Relaxed structures: R-3m B6P(10-11) on Pna21 BiInO3(010)

2 cells of B6P(10-11) on 1 of BiInO3(010), with [1-210] along [100]; the film is strained by +0.0% and −3.2% in the plane and +0.5% along its normal. The learned potential PET-MAD placed the film on the substrate, for up to three pairs of terminations. DFT then relaxed up to 6 Å on each side of the interface, with the rest of the substrate held and the rest of the film rigid, and the same atoms of each slab alone.

The interface (96 B, 14 Bi, 14 In, 42 O and 16 P atoms), relaxed in r2SCAN+rVV10:
182
Lattice="5.9716 0 0 0 8.3225 0 0 0 51.2" pbc="T T F"
O 4.521 7.03 6.61
O 4.237 1.939 6.753
O 5.772 4.326 7.129
Bi 3.586 3.946 7.313
Bi 3.062 8.303 7.279
In 0.108 2.243 7.725
In 0.149 6.371 7.672
O 0.465 0.245 8.308
O 2.163 6.227 8.268
O 1.917 2.888 8.532
O 4.623 3.124 9.2
O 3.402 0.262 9.457
O 5.121 6.324 9.581
In 3.037 6.462 10.21
In 2.985 2.256 10.27
Bi 0.399 4.254 10.33
Bi 5.676 0.025 10.351
O 2.676 4.474 10.968
O 0.992 2.202 11.175
O 1.297 7.114 11.371
O 4.215 7.118 11.99
O 3.966 2.22 12.187
O 5.694 4.45 12.441
Bi 2.635 0.013 13.091
In 5.971 2.306 13.086
Bi 3.336 4.175 13.077
In 0.001 6.467 13.082
O 0.278 0.289 13.727
O 2.005 6.381 13.982
O 1.757 2.957 14.178
O 4.743 2.957 14.799
O 4.991 6.381 14.996
O 3.264 0.289 15.25
Bi 5.621 0.013 15.886
In 2.985 2.306 15.891
Bi 0.35 4.175 15.901
In 2.987 6.467 15.895
O 2.708 4.45 16.536
O 0.981 2.22 16.791
O 1.229 7.118 16.987
O 4.215 7.118 17.608
O 3.966 2.22 17.805
O 5.694 4.45 18.059
Bi 2.635 0.013 18.71
In 5.971 2.306 18.704
Bi 3.336 4.175 18.695
In 0.001 6.467 18.701
O 0.278 0.289 19.346
O 2.005 6.381 19.6
O 1.757 2.957 19.797
O 4.777 2.964 20.399
O 4.999 6.396 20.629
O 3.249 0.29 20.891
In 2.987 2.322 21.433
Bi 0.33 4.198 21.494
In 2.919 6.529 21.542
Bi 5.664 8.245 21.565
O 2.824 4.489 21.999
O 1.077 2.342 22.574
O 1.186 7.07 22.812
O 4.181 7.109 23.231
O 4.14 2.282 23.259
O 5.545 4.585 23.493
Bi 3.442 4.151 24.093
Bi 2.952 0.374 24.189
In 0.099 2.381 24.497
In 5.809 6.436 24.597
O 5.04 0.634 25.314
O 2.112 2.286 25.469
O 2.225 5.749 25.927
P 5.209 3.829 26.36
P 2.276 7.351 26.409
B 5.184 0.272 26.71
B 2.19 2.842 26.79
B 5.293 6.809 26.888
B 2.241 4.707 26.983
B 3.632 3.646 27.402
B 0.824 3.753 27.43
B 0.666 7.749 27.386
B 3.859 7.651 27.403
B 4.249 0.899 28.139
B 0.175 0.952 28.128
B 1.294 2.224 28.24
B 3.11 2.168 28.233
B 1.327 5.114 28.389
B 3.222 5.066 28.369
B 0.2 6.349 28.382
B 4.372 6.291 28.381
B 3.853 7.787 29.14
B 0.657 7.852 29.131
B 0.847 3.634 29.177
B 3.629 3.577 29.16
B 5.223 0.439 29.568
B 2.26 4.507 29.709
B 2.228 2.756 29.807
B 5.253 6.999 29.837
P 5.223 3.525 30.206
P 2.25 7.71 30.185
P 5.234 1.536 31.12
P 2.251 5.701 31.154
B 2.248 2.296 31.49
B 5.234 6.457 31.49
B 2.247 0.532 31.698
B 5.233 4.693 31.698
B 3.633 1.448 32.169
B 0.869 1.464 32.165
B 0.647 5.609 32.169
B 3.855 5.625 32.165
B 1.321 2.926 32.983
B 3.172 2.924 32.98
B 0.186 7.085 32.98
B 4.306 7.088 32.983
B 1.318 0.012 33.102
B 3.171 0.008 33.103
B 0.185 4.17 33.103
B 4.304 4.173 33.102
B 0.861 1.487 33.917
B 3.627 1.474 33.919
B 0.641 5.635 33.919
B 3.847 5.648 33.917
B 2.247 2.404 34.388
B 5.232 6.565 34.388
B 2.245 0.639 34.595
B 5.23 4.8 34.595
P 5.232 1.394 34.956
P 2.246 5.555 34.956
P 2.245 3.554 35.891
P 5.231 7.715 35.891
B 2.248 0.143 36.254
B 5.234 4.304 36.254
B 5.233 2.54 36.462
B 2.247 6.701 36.462
B 0.647 3.456 36.933
B 3.855 3.472 36.93
B 0.869 7.633 36.93
B 3.633 7.617 36.933
B 1.321 0.773 37.747
B 3.172 0.77 37.744
B 0.186 4.932 37.744
B 4.306 4.934 37.747
B 0.185 2.016 37.867
B 4.304 2.02 37.867
B 1.318 6.181 37.867
B 3.171 6.178 37.867
B 0.641 3.482 38.683
B 3.847 3.495 38.682
B 3.627 7.643 38.683
B 0.861 7.656 38.682
B 2.247 0.25 39.152
B 5.232 4.412 39.152
B 5.23 2.647 39.359
B 2.245 6.808 39.359
P 2.246 3.402 39.721
P 5.232 7.563 39.721
P 2.248 1.402 40.643
P 5.234 5.563 40.643
B 5.233 2.139 41.032
B 2.247 6.301 41.032
B 5.231 0.392 41.227
B 2.245 4.553 41.227
B 0.667 1.311 41.692
B 3.828 1.312 41.692
B 0.842 5.473 41.692
B 3.653 5.472 41.692
B 0.163 2.759 42.524
B 4.329 2.759 42.526
B 1.343 6.92 42.526
B 3.148 6.92 42.524
B 1.25 4.028 42.587
B 3.241 4.027 42.588
B 0.255 8.188 42.588
B 4.235 8.189 42.587
B 0.736 1.328 43.5
B 3.758 1.33 43.499
B 0.772 5.491 43.499
B 3.722 5.489 43.5
B 5.234 2.065 43.825
B 2.248 6.226 43.825
B 5.231 0.343 43.946
B 2.245 4.504 43.946
P 2.247 1.866 44.619
P 5.233 6.027 44.619

The strained slab of R-3m B6P(10-11) alone (96 B and 16 P atoms), relaxed in r2SCAN+rVV10:
112
Lattice="5.9716 0 0 0 8.3225 0 0 0 32" pbc="T T F"
P 2.275 0.36 6.772
P 5.261 2.677 6.764
B 2.275 4.011 7.472
B 5.261 7.337 7.496
B 5.261 0.783 7.558
B 2.275 2.25 7.595
B 0.8 3.284 7.873
B 3.749 3.284 7.873
B 0.765 8.049 7.864
B 3.785 8.049 7.865
B 1.291 4.984 8.536
B 3.259 4.985 8.536
B 0.238 6.375 8.607
B 4.312 6.375 8.607
B 0.23 0.926 9.034
B 4.32 0.926 9.034
B 1.373 2.12 9.102
B 3.177 2.12 9.102
B 0.864 3.656 9.661
B 3.686 3.656 9.66
B 0.696 7.717 9.668
B 3.854 7.717 9.67
B 2.276 4.615 10.042
B 5.261 0.235 10.276
B 5.261 6.844 10.284
B 2.275 2.892 10.409
P 5.26 3.54 10.721
P 2.274 7.655 10.729
P 2.277 5.682 11.627
P 5.263 1.5 11.68
B 2.276 2.275 12.015
B 5.261 6.436 12.015
B 2.275 0.511 12.223
B 5.26 4.672 12.223
B 0.897 1.443 12.691
B 3.661 1.427 12.694
B 0.675 5.588 12.694
B 3.883 5.604 12.691
B 1.348 2.905 13.508
B 3.199 2.903 13.505
B 0.214 7.064 13.505
B 4.334 7.067 13.508
B 0.212 4.149 13.629
B 4.332 4.152 13.628
B 1.346 8.313 13.628
B 3.198 8.31 13.629
B 0.889 1.466 14.443
B 3.654 1.453 14.444
B 0.668 5.614 14.444
B 3.874 5.627 14.443
B 2.274 2.383 14.913
B 5.26 6.544 14.913
B 2.272 0.618 15.12
B 5.258 4.779 15.12
P 5.26 1.373 15.482
P 2.274 5.534 15.482
P 2.273 3.533 16.417
P 5.259 7.694 16.417
B 2.276 0.122 16.78
B 5.261 4.283 16.78
B 5.26 2.519 16.987
B 2.275 6.68 16.987
B 0.675 3.435 17.458
B 3.883 3.451 17.455
B 0.897 7.612 17.455
B 3.661 7.596 17.458
B 3.199 0.75 18.269
B 1.348 0.752 18.272
B 0.214 4.911 18.269
B 4.334 4.913 18.272
B 0.212 1.995 18.393
B 4.332 1.999 18.392
B 1.346 6.16 18.392
B 3.198 6.157 18.393
B 0.668 3.461 19.209
B 3.874 3.474 19.207
B 0.889 7.635 19.207
B 3.654 7.622 19.209
B 2.274 0.229 19.677
B 5.26 4.391 19.677
B 5.258 2.626 19.884
B 2.272 6.787 19.884
P 2.274 3.381 20.246
P 5.26 7.542 20.246
P 2.276 1.381 21.169
P 5.261 5.542 21.169
B 5.26 2.118 21.557
B 2.274 6.28 21.557
B 5.259 0.371 21.753
B 2.273 4.532 21.753
B 0.695 1.29 22.217
B 3.856 1.291 22.217
B 0.87 5.452 22.217
B 3.681 5.451 22.217
B 0.19 2.738 23.05
B 3.176 6.899 23.05
B 4.357 2.738 23.052
B 1.277 4.007 23.112
B 3.268 4.006 23.113
B 1.371 6.899 23.052
B 0.282 8.167 23.113
B 4.263 8.168 23.112
B 0.763 1.307 24.026
B 3.786 1.309 24.024
B 0.8 5.47 24.024
B 3.749 5.468 24.026
B 5.261 2.044 24.351
B 2.276 6.205 24.351
B 5.258 0.322 24.471
B 2.272 4.483 24.471
P 2.275 1.845 25.145
P 5.261 6.007 25.145
